Relaxed structures: amorphous SiO2/HfO2 with an oxide layer of 75% Ag and 25% Sc

Each slab has the added oxide between SiO2 below and HfO2 above. Learned potentials melted, quenched and relaxed it. DFT then relaxed only its middle, for up to 12 steps.

A slab (Ag6Hf24O102Sc2Si24), relaxed in r2SCAN:
158
Lattice="10.5 0 0 0 10.5 0 0 0 28" pbc="T T F"
O 3.835 1.949 5.038
O 5.42 7.312 5.037
O 4.566 9.791 5.12
O 7.179 9.641 5.198
O 4.214 4.76 5.285
O 2.009 0.063 5.472
O 0.617 8.298 5.529
O 9.753 10.49 5.53
O 2.869 7.014 5.576
Si 5.799 8.831 5.603
Si 3.579 0.453 5.681
O 0.619 5.64 5.664
Si 4.319 6.324 5.78
O 7.817 1.751 5.887
Si 3.627 3.347 5.884
Si 8.202 0.136 6.01
Si 0.658 9.84 6.026
O 2.006 3.444 6.062
Si 1.352 7.005 6.124
O 9.778 3.491 6.172
Si 0.667 4.243 6.494
Si 8.435 2.931 6.872
O 5.976 8.555 7.196
O 3.978 0.544 7.259
O 4.425 3.103 7.28
O 7.401 4.099 7.395
O 4.625 6.351 7.383
O 0.725 9.852 7.635
O 8.092 10.269 7.605
O 1.272 7.04 7.758
Si 4.677 1.736 8.118
O 0.771 4.534 8.093
O 9.244 6.038 8.053
O 8.822 2.155 8.239
Si 5.634 7.336 8.209
O 6.238 1.427 8.442
Si 7.922 5.186 8.543
Si 0.284 5.982 8.533
Si 7.788 0.97 8.653
O 6.863 6.361 8.659
O 2.672 8.641 9.113
Si 1.26 9.456 9.113
O 3.945 2.049 9.518
O 5.152 8.11 9.549
O 1.577 0.28 9.998
O 8.049 4.543 9.987
O 0.207 8.599 10.023
O 0.427 6.037 10.125
O 8.001 0.567 10.192
Si 3.731 8.313 10.285
Si 3.639 2.839 10.895
O 2.818 4.206 10.903
Si 0.039 7.331 11.033
O 3.556 6.969 11.136
Ag 9.055 3.249 11.249
O 3.572 9.593 11.348
Si 2.302 0.209 11.461
Ag 6.658 5.533 11.452
O 8.998 7.283 11.48
O 5.087 3.146 11.634
Si 8.014 0.576 11.815
O 2.89 1.683 11.782
Hf 2.517 5.743 12.258
O 0.982 7.056 12.301
O 8.162 9.582 12.335
O 6.561 1.078 12.394
O 9.273 1.428 12.38
O 1.269 10.299 12.611
Si 8.193 8.028 12.667
O 6.712 7.351 12.792
Si 5.788 2.409 12.891
Ag 4.472 8.659 13.347
O 6.922 3.373 13.522
O 2.783 4.075 13.685
Hf 0.239 1.156 13.899
O 3.056 6.681 13.942
O 4.642 2.093 14.028
O 8.761 7.758 14.167
O 2.137 1.471 14.525
Si 3.145 2.696 14.503
Ag 1.793 8.715 14.45
O 10.288 2.955 14.649
O 5.752 5.414 14.68
Si 6.805 4.191 14.94
Hf 7.073 6.954 14.905
O 10.029 10.363 15.088
O 8.23 4.984 15.23
O 5.579 8.29 15.266
Ag 5.398 0.156 15.414
Sc 2.912 5.41 15.429
O 3.191 3.325 16.035
O 6.324 3.259 16.112
Hf 9.964 4.059 16.199
O 1.016 5.487 16.183
O 1.599 9.433 16.695
O 6.928 6.679 16.923
Hf 9.862 9.567 16.903
O 7.853 9.696 16.933
Sc 5.031 7.514 17.013
O 3.371 6.461 17.069
O 8.618 2.951 17.34
O 5.565 1.057 17.507
O 0.689 2.899 17.489
O 9.913 7.652 17.698
Hf 6.455 2.838 18.037
Hf 2.744 2.992 18.037
O 4.611 9.163 18.002
Hf 1.088 6.332 18.1
O 9.874 5.195 18.196
O 10.132 0.437 18.255
O 4.607 3.53 18.316
Hf 2.678 9.711 18.257
Hf 8.237 6.424 18.425
Hf 6.59 10.062 18.382
Hf 9.771 2.254 18.753
O 2.486 1.153 18.866
O 2.096 4.695 18.939
O 7.593 1.261 19.037
O 7.292 4.678 18.975
Ag 4.665 5.628 18.962
O 2.027 8.007 19
O 7.307 8.139 19.05
O 0.713 2.87 20.616
O 5.959 2.886 20.615
O 0.717 6.373 20.617
O 5.962 6.376 20.615
O 0.71 9.879 20.61
O 5.961 9.874 20.608
O 3.238 2.88 20.814
O 8.487 2.88 20.809
O 3.24 6.377 20.811
O 8.492 6.374 20.804
O 3.237 9.879 20.803
O 8.484 9.876 20.814
Hf 2.122 1.128 21.096
Hf 7.375 1.128 21.096
Hf 2.125 4.628 21.102
Hf 7.371 4.629 21.099
Hf 2.125 8.129 21.094
Hf 7.374 8.123 21.096
Hf 4.708 2.88 22.2
Hf 9.959 2.875 22.198
Hf 4.71 6.379 22.2
Hf 9.958 6.374 22.197
Hf 4.708 9.878 22.191
Hf 9.961 9.875 22.195
O 0.752 1.123 22.57
O 3.561 1.127 22.622
O 6.001 1.13 22.563
O 8.812 1.129 22.623
O 0.751 4.624 22.572
O 3.561 4.631 22.631
O 6.002 4.631 22.574
O 8.81 4.628 22.626
O 0.752 8.13 22.564
O 3.561 8.132 22.621
O 6.002 8.129 22.567
O 8.812 8.121 22.623

A slab (Ag6Hf24O102Sc2Si24), relaxed in r2SCAN:
158
Lattice="10.5 0 0 0 10.5 0 0 0 29" pbc="T T F"
O 3.696 0.195 5.461
O 1.957 2.213 5.499
O 0.95 10.071 5.548
O 6.264 9.827 5.662
O 7.103 7.134 5.835
O 8.821 9.131 5.844
Si 2.177 0.62 5.921
O 6.562 4.452 5.929
O 9.173 5.46 5.925
O 1.336 4.87 6.015
O 0.394 7.495 6.176
Si 5.102 0.3 6.318
O 3.919 3.954 6.274
Si 7.304 8.705 6.29
Si 10.387 9.056 6.332
O 5.554 1.892 6.438
Si 2.313 3.588 6.365
Si 7.601 5.665 6.372
Si 0.138 5.901 6.526
Si 5.445 3.518 6.732
O 2.238 0.575 7.53
O 4.855 10.169 7.802
O 2.057 3.175 7.913
O 6.982 8.707 7.903
O 10.259 9.547 7.875
O 7.612 5.646 7.994
O 0.058 5.784 8.14
O 5.776 3.847 8.322
Si 1.889 1.726 8.597
O 4.657 7.613 8.707
Si 5.565 8.991 8.668
O 0.335 1.472 8.994
Si 6.919 4.729 9.126
O 2.026 7.048 9.175
Si 10.296 10.442 9.204
Si 0.769 6.067 9.573
Si 3.549 7.046 9.72
O 2.838 1.612 9.87
O 7.792 3.631 9.925
O 3.874 5.488 10.114
O 6.415 5.836 10.199
O 5.744 9.574 10.178
O 0.85 9.763 10.297
O 9.066 10.376 10.284
O 1.452 4.816 10.443
O 10.173 6.708 10.543
O 5.425 1.745 10.603
Si 3.853 1.924 11.05
O 3.639 7.907 11.088
Si 2.884 4.831 11.216
Si 5.562 0.235 11.27
Si 8.175 3.496 11.52
Si 10.192 9.902 11.475
O 3.391 3.344 11.68
O 9.601 4.115 11.774
Si 6.685 5.968 11.786
O 3.995 0.513 11.976
O 8.039 1.994 12.116
Ag 0.599 2.559 12.119
O 7.989 6.839 12.066
Si 9.608 6.965 12.055
O 6.985 4.426 12.28
O 9.837 8.562 12.261
O 2.963 5.83 12.536
Si 3.91 7.242 12.546
O 6.507 10.489 12.528
O 0.04 0.477 12.583
O 5.437 6.628 12.578
Si 7.512 1.038 13.324
O 10.327 6.263 13.292
O 3.576 8.313 13.669
Sc 3.481 10.391 14.056
O 8.522 0.201 14.227
O 1.914 0.996 14.191
Ag 10.081 4.378 14.214
O 6.671 1.986 14.316
O 3.927 2.243 14.613
Ag 7.233 4.572 14.576
Ag 0.966 7.52 14.573
Hf 10.459 0.506 14.736
Ag 3.662 5.227 14.841
O 0.167 2.451 15.068
O 1.06 9.454 15.464
Hf 2.228 2.503 15.664
O 4.683 10.433 15.662
Hf 5.46 1.901 15.837
O 5.416 4.308 15.788
O 1.775 4.598 16.044
Ag 8.516 3.955 16.85
O 9.998 0.531 17.006
O 2.276 0.994 16.969
O 6.7 0.349 17.195
O 3.752 2.9 17.212
O 9.978 5.741 17.331
O 6.621 2.765 17.352
Si 0.829 4.799 17.359
O 6.622 8.302 17.363
O 10.084 8.478 17.495
O 3.106 8.644 17.467
Hf 5.038 9.561 17.471
Hf 1.248 9.71 17.491
O 0.18 3.317 17.568
Sc 8.389 9.677 17.59
Hf 5.293 4.291 17.787
O 7.019 5.297 18.308
O 4.557 6.074 18.268
O 1.613 5.764 18.48
O 4.743 0.523 18.798
Hf 10.185 7.076 18.848
Hf 3.037 1.773 18.875
Hf 10.197 1.785 18.871
Hf 6.536 7.039 18.916
Hf 3.093 7.21 18.928
Hf 6.809 1.574 18.965
O 1.299 0.442 19.129
O 8.462 0.352 19.138
O 8.428 2.865 19.396
O 4.956 3.055 19.44
O 8.375 7.915 19.353
O 1.321 8.229 19.365
O 4.871 8.302 19.403
O 1.509 2.947 19.494
O 6.654 7.031 21.048
O 10.15 7.03 21.05
O 3.145 1.781 21.051
O 6.65 1.781 21.051
O 10.148 1.781 21.052
O 3.152 7.032 21.051
O 6.655 4.31 21.248
O 10.153 4.309 21.249
O 3.152 9.56 21.245
O 6.651 9.559 21.243
O 10.153 9.559 21.245
O 3.153 4.309 21.251
Hf 1.402 3.197 21.537
Hf 4.905 3.199 21.535
Hf 8.403 3.196 21.537
Hf 1.402 8.448 21.532
Hf 4.902 8.447 21.531
Hf 8.402 8.447 21.53
Hf 3.151 0.534 22.636
Hf 6.651 0.532 22.634
Hf 10.15 0.533 22.636
Hf 3.154 5.783 22.637
Hf 6.655 5.786 22.635
Hf 10.153 5.783 22.637
O 1.399 1.829 23.009
O 4.899 1.83 23.007
O 8.4 1.83 23.012
O 1.403 7.078 23.006
O 4.905 7.079 23.005
O 8.402 7.082 23.008
O 1.402 4.637 23.065
O 4.906 4.639 23.062
O 8.403 4.64 23.062
O 1.401 9.888 23.058
O 4.902 9.887 23.058
O 8.399 9.889 23.055

A slab (Ag6Hf24O102Sc2Si24), relaxed in r2SCAN:
158
Lattice="10.5 0 0 0 10.5 0 0 0 28" pbc="T T F"
O 8.274 3.358 5.108
O 6.327 1.685 5.189
O 5.627 4.313 5.423
O 10.084 5.055 5.517
O 4.597 10.316 5.549
O 1.891 0.118 5.648
Si 6.782 3.162 5.679
O 0.167 2.249 5.822
O 9.786 10.264 5.949
Si 9.652 3.538 5.964
O 1.067 7.062 5.97
O 9.02 7.674 5.989
Si 5.993 0.391 6.117
O 7.184 9.766 6.051
O 3.271 8.268 6.189
O 3.303 5.57 6.264
Si 10.114 6.482 6.327
Si 3.222 9.884 6.269
Si 0.534 0.724 6.351
Si 8.67 9.215 6.48
Si 4.653 4.762 6.689
Si 2.508 6.942 6.681
O 6.888 3.154 7.308
O 4.352 3.371 7.525
O 9.363 3.619 7.547
O 5.704 0.952 7.641
O 5.41 5.811 7.655
O 3.261 10.345 7.821
O 9.987 6.098 7.919
O 0.81 0.624 7.981
Si 5.638 2.513 8.114
O 8.748 9.251 8.101
O 2.224 7.022 8.274
Si 9.175 4.836 8.586
O 6.569 7.898 8.599
O 7.698 5.417 8.85
Si 2.168 0.381 8.871
Si 6.348 6.304 8.855
O 2.584 1.958 9.301
Si 7.864 8.632 9.286
O 2.031 4.706 9.48
O 0.118 2.725 9.655
O 5.863 2.897 9.652
Si 1.995 6.33 9.743
Si 1.614 3.153 9.897
Ag 9.038 1.417 10.181
O 9.559 4.941 10.191
O 5.667 5.617 10.223
O 0.582 6.936 10.215
O 8.581 7.549 10.213
O 7.471 9.879 10.205
O 2.352 10.119 10.278
Si 5.674 4.068 10.8
Si 9.655 6.472 10.761
O 5.043 10.474 10.839
O 2.94 6.851 11.001
Si 3.525 10.417 11.406
O 4.283 3.68 11.512
Si 6.529 10.284 11.479
O 1.798 3.207 11.553
O 7.27 1.206 11.787
O 6.857 3.809 11.879
Ag 10.174 3.15 12.182
O 3.318 1.252 12.281
Si 3.17 2.867 12.359
O 9.449 6.485 12.364
Si 2.636 7.737 12.385
O 3.438 9.137 12.355
O 1.04 7.987 12.532
O 6.576 9.274 12.725
Si 7.245 2.496 12.813
Si 0.149 6.939 13.402
Ag 5.667 7.317 13.401
O 8.634 2.724 13.54
O 0.925 5.532 13.734
O 3.065 7.157 13.816
O 6.086 2.173 13.888
O 3.105 3.359 13.884
O 4.79 5.422 13.893
Ag 8.067 8.999 14.366
Ag 9.604 4.529 14.695
Hf 2.767 5.348 14.69
O 10.084 7.672 14.702
Ag 5.621 0.027 14.759
Sc 5.209 3.797 14.777
O 3.827 4.358 16.205
O 6.338 4.252 16.311
O 1.947 6.407 16.293
O 1.392 3.776 16.528
O 8.569 9.017 16.532
O 1.534 1.218 16.576
O 8.717 1.249 16.586
O 5.155 1.736 16.598
O 8.547 6.535 16.635
O 5.152 6.706 16.552
O 5.114 9.236 16.568
O 8.839 3.742 16.672
O 1.659 8.892 16.681
Hf 10.369 7.718 16.765
Sc 3.16 2.459 16.931
Hf 7.089 2.47 16.99
Hf 3.443 7.79 17.002
Hf 10.415 2.395 17.086
Hf 6.886 7.668 17.058
Hf 5.121 5.047 17.924
Hf 1.736 5.069 18.074
Hf 8.651 5.133 18.136
O 0.015 6.209 18.125
Hf 1.624 10.345 18.116
Hf 8.651 10.331 18.128
Hf 5.103 0.039 18.158
O 3.343 0.978 18.34
O 6.909 0.967 18.377
O 6.83 6.201 18.424
O 3.423 6.285 18.354
O 10.386 0.956 18.507
O 10.307 8.925 18.49
O 3.397 3.701 18.585
O 6.954 3.658 18.618
O 10.44 3.713 18.648
O 3.449 8.994 18.595
O 6.909 8.955 18.586
O 1.655 4.86 20.249
O 1.655 10.109 20.244
O 5.156 10.113 20.246
O 8.646 10.113 20.245
O 5.156 4.864 20.25
O 8.647 4.865 20.251
O 1.658 2.334 20.44
O 5.16 2.336 20.445
O 8.657 2.337 20.443
O 1.657 7.583 20.442
O 5.157 7.585 20.446
O 8.656 7.586 20.444
Hf 3.408 3.449 20.731
Hf 10.408 3.449 20.732
Hf 6.907 3.454 20.734
Hf 3.409 8.698 20.729
Hf 6.907 8.703 20.732
Hf 10.408 8.697 20.727
Hf 1.658 0.862 21.827
Hf 5.158 0.863 21.831
Hf 8.656 0.864 21.83
Hf 1.657 6.112 21.832
Hf 5.158 6.113 21.835
Hf 8.656 6.114 21.835
O 3.407 4.818 22.205
O 6.905 4.82 22.213
O 10.406 4.819 22.203
O 3.407 10.067 22.2
O 6.906 10.069 22.207
O 10.405 10.068 22.197
O 3.407 2.008 22.257
O 6.909 2.011 22.258
O 10.409 2.009 22.256
O 3.407 7.26 22.259
O 6.909 7.262 22.26
O 10.408 7.26 22.257

A slab (Ag6Hf24O102Sc2Si24), relaxed in r2SCAN:
158
Lattice="10.5 0 0 0 10.5 0 0 0 29" pbc="T T F"
O 10.432 10.447 5.345
O 2.629 0.649 5.446
O 0.204 5.222 5.443
O 7.85 9.579 5.468
O 0.784 2.546 5.624
O 2.8 4.302 5.563
O 8.093 5.905 5.634
O 5.471 4.987 5.675
O 6.049 7.687 5.828
O 9.876 7.841 5.797
O 5.212 10.276 5.842
Si 1.084 0.961 5.927
Si 1.238 4.073 6.024
Si 9.383 9.387 6.038
Si 6.55 6.152 6.141
Si 9.622 6.257 6.144
O 4.524 2.376 6.159
Si 6.425 9.243 6.226
Si 4.026 0.804 6.315
Si 4.257 4.004 6.258
O 1.032 0.646 7.515
O 1.184 4.244 7.636
O 9.28 9.691 7.644
O 6.723 6.075 7.736
O 3.598 0.367 7.848
O 4.113 4.438 7.816
O 9.85 6.064 7.762
O 6.734 9.429 7.828
O 8.032 3.774 8.321
Si 2.177 0.593 8.637
Si 8.024 10.09 8.592
O 7.815 1.216 8.682
Si 0.467 5.274 8.656
O 5.628 2.714 8.962
Ag 10.17 2.028 9.118
Si 7.209 2.617 9.184
Si 4.694 4.022 9.251
O 1.601 6.224 9.266
Si 6.533 6.341 9.314
O 1.994 1.92 9.578
O 1.773 9.844 9.57
Si 8.524 4.526 9.726
O 10.139 4.435 9.787
O 5.8 7.664 9.79
O 5.649 5.116 9.886
O 8.005 6.017 9.974
O 8.175 9.396 10
O 3.559 3.767 10.326
O 7.811 3.301 10.597
Si 2.022 6.587 10.833
Si 2.838 2.463 10.935
O 3.605 6.895 10.963
Si 1.196 9.474 11.08
O 3.932 1.309 11.193
Si 4.976 7.73 11.239
O 1.14 7.883 11.194
O 4.689 9.3 11.416
O 10.233 10.058 11.36
Si 8.605 9.891 11.521
O 1.46 5.341 11.637
O 7.946 0.812 11.758
O 2.239 10.098 12.118
Si 3.816 10.458 12.127
O 1.969 2.89 12.194
O 6.055 7.107 12.287
O 8.155 8.725 12.57
Ag 8.163 3.215 12.904
Si 1.621 4.361 12.95
Si 7.247 7.597 13.383
O 4.36 0.293 13.573
O 0.163 4.201 13.614
Ag 7.193 0.722 13.722
O 2.802 4.976 13.831
Ag 6.108 4.992 13.765
O 8.177 6.337 13.758
O 3.7 7.804 13.928
Ag 0.272 8.703 14.319
O 0.632 0.287 14.651
O 6.469 8.053 14.71
O 0.696 6.676 14.789
Ag 9.663 1.839 14.881
O 5.654 3.282 14.967
O 8.383 3.644 15.006
Hf 9.639 5.262 14.995
Hf 4.339 1.771 15.16
Hf 2.649 6.52 15.19
Hf 4.618 9.048 15.159
O 6.097 0.156 15.369
O 2.745 2.705 15.535
O 3.09 0.056 15.794
Si 1.45 0.163 16.067
O 3.517 7.983 16.428
O 0.117 4.7 16.603
O 5.55 5.583 16.739
Hf 6.676 3.709 16.764
O 2.839 5.263 16.757
O 0.963 9.271 16.793
O 0.835 1.466 16.951
O 5.248 1.767 16.957
Sc 1.726 3.531 17.026
O 8.797 7.663 17.113
O 8.057 5.197 17.197
Hf 6.897 7.037 17.238
O 5.742 8.911 17.211
Hf 6.875 0.33 17.26
O 7.988 2.156 17.448
O 8.704 10.246 17.85
Hf 10.146 8.703 18.171
Hf 9.833 1.527 18.397
Hf 4.17 5.215 18.394
Sc 9.79 5.248 18.396
Hf 3.981 8.736 18.369
O 3.314 0.131 18.538
O 5.634 3.658 18.501
O 3.013 3.429 18.634
Hf 4.264 1.852 18.727
O 0.239 3.364 18.827
O 0.342 6.914 18.83
O 3.368 6.976 18.849
O 6 0.442 19.012
O 6.342 6.969 19.074
O 0.408 10.458 19.051
O 4.556 8.818 20.37
O 9.715 1.647 20.534
O 9.815 5.201 20.525
O 4.534 5.319 20.533
O 9.771 8.623 20.553
O 1.818 8.712 20.649
O 4.63 1.746 20.706
O 1.896 5.25 20.708
O 1.835 1.594 20.794
Hf 0.995 3.458 20.936
Hf 5.822 10.407 20.942
O 7.09 4.951 20.998
Hf 0.789 6.912 20.954
Hf 0.707 10.408 21.018
Hf 6.031 6.777 21.125
O 7.066 8.802 21.169
O 7.141 1.318 21.594
Hf 5.943 3.256 22.084
Hf 3.305 8.685 22.063
Hf 8.669 5.136 22.182
Hf 3.425 5.386 22.217
Hf 8.728 8.478 22.22
Hf 3.357 1.499 22.316
Hf 8.902 1.799 22.315
O 2.582 3.463 22.386
O 10.166 3.462 22.461
O 9.975 6.888 22.524
O 4.654 7.215 22.499
O 4.601 10.222 22.512
O 7.535 6.828 22.643
O 2.162 7.003 22.552
O 2.051 10.345 22.625
O 9.574 10.373 22.668
O 7.753 3.408 23.024
O 5.114 4.741 23.003
O 4.883 2.189 23.323

A slab (Ag6Hf24O102Sc2Si24), relaxed in r2SCAN:
158
Lattice="10.5 0 0 0 10.5 0 0 0 29" pbc="T T F"
O 8.019 7.15 5.376
O 6.321 9.27 5.481
O 5.318 6.712 5.627
O 8.17 0.663 5.831
O 4.869 4.063 5.768
O 5.598 1.404 6.003
O 0.346 6.641 6.023
Si 6.573 7.713 5.954
O 3.066 2.214 6.181
Si 6.651 0.181 6.268
O 2.818 5.676 6.274
O 0.367 1.914 6.419
Si 4.449 5.534 6.368
Si 9.285 6.987 6.414
Si 4.62 2.615 6.501
O 8.524 3.012 6.6
Si 9.27 1.555 6.696
O 1.88 10.378 6.746
Si 1.857 1.486 6.978
Si 1.638 6.504 7.025
O 9.398 8.479 7.067
O 8.886 5.684 7.297
O 2.342 7.92 7.345
O 6.735 7.722 7.574
Si 8.494 4.187 7.713
O 6.513 10.289 7.866
O 9.37 0.597 8.019
O 4.791 5.529 7.964
Si 1.972 9.331 7.98
O 4.869 2.918 8.102
Si 9.541 9.507 8.323
O 7.057 4.287 8.413
O 1.124 5.967 8.491
O 2.27 1.735 8.566
O 9.59 3.572 8.741
Si 6.81 8.898 8.683
Si 5.484 4.293 8.758
O 0.569 9.319 8.816
O 3.149 9.835 8.972
O 8.325 9.046 9.313
O 5.733 8.544 9.794
Si 1.484 6.234 10.061
Si 2.088 1.71 10.206
Si 10.171 3.792 10.292
O 5.25 4.503 10.326
O 0.835 2.697 10.516
O 2.888 5.563 10.453
O 1.752 7.844 10.497
Si 2.553 9.344 10.47
O 0.27 5.313 10.68
O 1.723 0.186 10.867
O 3.415 2.149 10.965
Si 4.257 5.364 11.278
Si 5.247 8.354 11.304
O 9.024 3.486 11.379
O 3.829 9.148 11.459
O 4.942 6.805 11.639
O 6.576 2.573 11.857
O 6.365 8.971 12.265
Sc 4.718 2.573 12.369
Si 7.871 3.232 12.494
O 4.053 4.555 12.638
O 8.614 7.544 12.883
O 7.62 4.598 13.32
Si 7.521 8.655 13.352
O 4.792 0.736 13.521
Ag 0.043 8.057 13.462
O 8.435 2.171 13.665
Ag 3.246 9.812 13.814
O 8.267 10.042 13.758
Ag 3.3 6.346 14.007
Sc 8.087 6.114 14.399
O 5.315 2.915 14.535
Si 8.241 0.887 14.638
O 6.889 7.886 14.618
O 1.697 8.597 14.587
Si 5.188 1.34 14.966
Ag 9.662 3.376 15.424
O 9.814 5.578 15.422
Ag 4.953 8.205 15.432
O 6.765 0.901 15.482
O 9.491 1.021 15.681
O 3.825 5.307 15.912
O 3.995 1.141 16.035
Hf 5.473 4.269 16
O 6.891 5.609 16.01
Si 1.7 8.587 16.205
O 3.095 7.936 16.681
O 0.51 7.736 16.882
O 1.578 10.103 16.9
O 5.938 2.713 17.335
Hf 10.249 5.891 17.294
Hf 10.222 0.54 17.617
O 5.414 7.429 17.622
O 8.357 9.963 17.576
O 8.591 4.701 17.737
O 1.631 5.138 17.774
Hf 3.553 6.217 17.835
O 5.179 10.318 17.838
Hf 3.217 0.668 17.876
Hf 6.899 0.927 18.005
O 5.212 4.993 17.978
Hf 7.004 6.211 18.128
O 1.192 1.88 18.195
O 8.879 1.915 18.18
O 8.882 7.16 18.181
O 3.551 2.393 18.836
Hf 1.757 3.621 19.191
Ag 1.412 8.254 19.223
Hf 5.073 8.736 19.223
Hf 5.208 3.448 19.27
Hf 8.528 3.505 19.306
Hf 8.485 8.84 19.26
O 3.528 7.455 19.389
O 10.214 10.018 19.466
O 6.806 2.237 19.62
O 6.844 7.611 19.609
O 3.424 10.157 19.618
O 10.398 4.411 19.666
O 3.396 4.752 19.702
O 6.945 4.835 19.729
O 6.919 10.139 19.707
O 1.644 3.635 21.371
O 5.139 3.636 21.373
O 8.649 3.639 21.373
O 1.639 8.886 21.366
O 5.149 8.887 21.367
O 8.643 8.889 21.366
O 1.648 0.914 21.554
O 5.142 0.915 21.559
O 8.645 0.914 21.559
O 1.645 6.16 21.564
O 5.144 6.163 21.561
O 8.642 6.163 21.562
Hf 3.394 10.297 21.845
Hf 6.893 10.298 21.847
Hf 10.396 10.295 21.846
Hf 3.394 5.044 21.856
Hf 6.893 5.047 21.853
Hf 10.393 5.044 21.856
Hf 1.646 2.379 22.952
Hf 5.143 2.38 22.954
Hf 8.647 2.38 22.952
Hf 1.644 7.63 22.95
Hf 5.145 7.631 22.95
Hf 8.644 7.634 22.951
O 3.389 3.67 23.33
O 6.894 3.673 23.324
O 10.398 3.672 23.33
O 3.391 8.921 23.313
O 6.896 8.926 23.322
O 10.393 8.924 23.321
O 3.394 1.227 23.379
O 6.893 1.233 23.375
O 10.397 1.23 23.372
O 3.396 6.481 23.382
O 6.892 6.484 23.379
O 10.392 6.483 23.379

A slab (Ag6Hf24O102Sc2Si24), relaxed in r2SCAN:
158
Lattice="10.5 0 0 0 10.5 0 0 0 28" pbc="T T F"
O 5.676 0.878 5.156
O 5.989 3.707 5.289
O 4.788 8.552 5.372
O 7.83 5.786 5.564
O 5.156 6.067 5.919
Si 5.959 2.256 6.039
O -0.001 6.681 6.011
Si 5.198 10.013 5.976
Si 6.423 5.077 6.065
O 2.629 6.923 6.051
Si 4.192 7.309 6.278
O 2.158 2.069 6.433
O 1.403 4.589 6.428
Si 8.938 6.659 6.419
O 8.448 8.192 6.412
O 8.978 0.225 6.647
O 3.774 10.405 6.645
O 7.445 2.252 6.662
Si 1.363 6.176 6.751
O 10.113 2.678 6.954
O 6.44 9.789 6.997
O 4.737 2.256 7.139
Si 1.163 3.161 7.115
Si 3.377 1.341 7.229
Si 8.029 9.513 7.205
Si 8.837 1.728 7.259
O 6.666 4.734 7.659
O 8.926 6.031 7.929
O 4.245 7.67 7.876
O 1.363 6.406 8.379
O 6.693 7.176 8.5
Si 7.486 5.762 8.613
Ag 2.374 8.935 8.623
O 0.404 9.639 8.566
O 2.813 1.052 8.726
O 1.645 3.34 8.67
Ag 4.476 4.208 8.766
O 8.263 9.516 8.815
O 8.643 1.626 8.867
Si 5.213 7.354 9.116
Si 9.748 9.114 9.501
Si 2.185 2.201 9.722
O 10.14 4.773 9.746
Si 0.405 6.229 9.709
O 9.882 7.479 9.759
O 4.651 6.099 9.892
O 5.423 8.732 10.021
O 7.625 5.229 10.11
Si 7.679 1.866 10.184
O 6.126 2.52 10.18
O 3.551 2.748 10.433
O 7.294 0.396 10.742
O 1.068 1.743 10.746
Si 8.942 4.541 10.831
O 8.504 2.994 11.019
O 9.724 9.687 11.009
Si 6.04 9.866 11.045
O 4.782 0.423 11.15
Si 4.867 2.044 11.135
O 1.24 6.183 11.113
Ag 4.251 6.105 11.932
O 9.412 5.379 12.136
Si 0.891 1.541 12.39
O 6.547 9.11 12.383
Si 0.307 6.215 12.506
Si 10.271 9.382 12.502
O 4.823 2.558 12.669
O 0.064 7.81 12.695
O 1.05 10.41 12.666
O 9.998 2.001 12.969
O 2.179 2.371 12.95
O 9.061 9.791 13.488
Si 7.434 9.556 13.723
Si 3.588 2.291 13.761
O 0.977 5.586 13.796
O 3.741 6.344 13.901
O 7.092 0.546 14.148
Ag 2.514 8.167 14.114
Ag 6.078 4.365 14.322
Ag 5.619 7.093 14.325
O 3.585 0.856 14.471
Hf 8.837 1.543 14.649
O 3.713 3.511 14.836
O 7.317 8.312 14.751
O 7.727 3.051 15.115
Sc 2.453 5.429 15.098
O 0.906 9.206 15.114
O 0.413 1.618 15.512
Hf 2.012 0.329 15.632
O 8.564 1.031 16.57
O 2.391 6.871 16.594
O 5.803 4.226 16.798
O 2.187 4.295 16.802
O 5.68 6.942 16.826
O 9.275 8.904 16.829
O 5.772 9.476 16.8
Hf 7.346 8.212 16.911
O 2.534 1.741 17.05
Hf 4.041 3.062 17.002
O 2.477 9.484 17.021
O 9.35 3.788 17.078
Hf 0.739 8.331 17.095
Hf 7.431 2.724 17.238
O 5.469 1.731 17.305
Hf 0.661 2.735 17.288
Sc 4.082 8.213 17.383
O 7.801 6.518 18.03
O 0.358 6.518 18.062
Hf 5.82 5.556 18.332
Hf 9.22 0.032 18.381
Hf 2.252 5.571 18.426
Hf 5.855 0.1 18.474
O 0.099 1.418 18.495
Hf 9.304 5.24 18.475
O 3.998 6.568 18.669
O 7.557 1.345 18.763
O 3.973 4.029 18.757
O 0.336 9.213 18.823
O 7.46 9.241 18.772
O 0.653 4.128 18.909
O 7.46 4.113 18.854
O 4.315 9.36 18.947
O 2.281 5.239 20.536
O 5.779 5.242 20.535
O 9.273 5.243 20.536
O 2.28 10.489 20.537
O 5.78 10.493 20.537
O 9.273 10.494 20.538
O 2.285 2.713 20.728
O 5.785 2.716 20.733
O 9.284 2.717 20.734
O 2.286 7.964 20.729
O 5.786 7.966 20.734
O 9.284 7.968 20.734
Hf 0.535 3.83 21.02
Hf 4.035 3.831 21.02
Hf 7.533 3.833 21.023
Hf 0.535 9.08 21.021
Hf 4.036 9.08 21.022
Hf 7.534 9.083 21.025
Hf 2.285 1.244 22.12
Hf 5.785 1.245 22.123
Hf 9.284 1.247 22.123
Hf 2.285 6.493 22.119
Hf 5.785 6.493 22.122
Hf 9.284 6.496 22.122
O 0.537 2.392 22.547
O 4.033 2.392 22.547
O 7.536 2.395 22.549
O 0.532 5.201 22.488
O 4.035 5.199 22.492
O 7.53 5.203 22.495
O 0.537 7.641 22.546
O 4.034 7.641 22.547
O 7.536 7.644 22.549
O 0.532 10.451 22.49
O 4.035 10.45 22.493
O 7.53 10.454 22.497
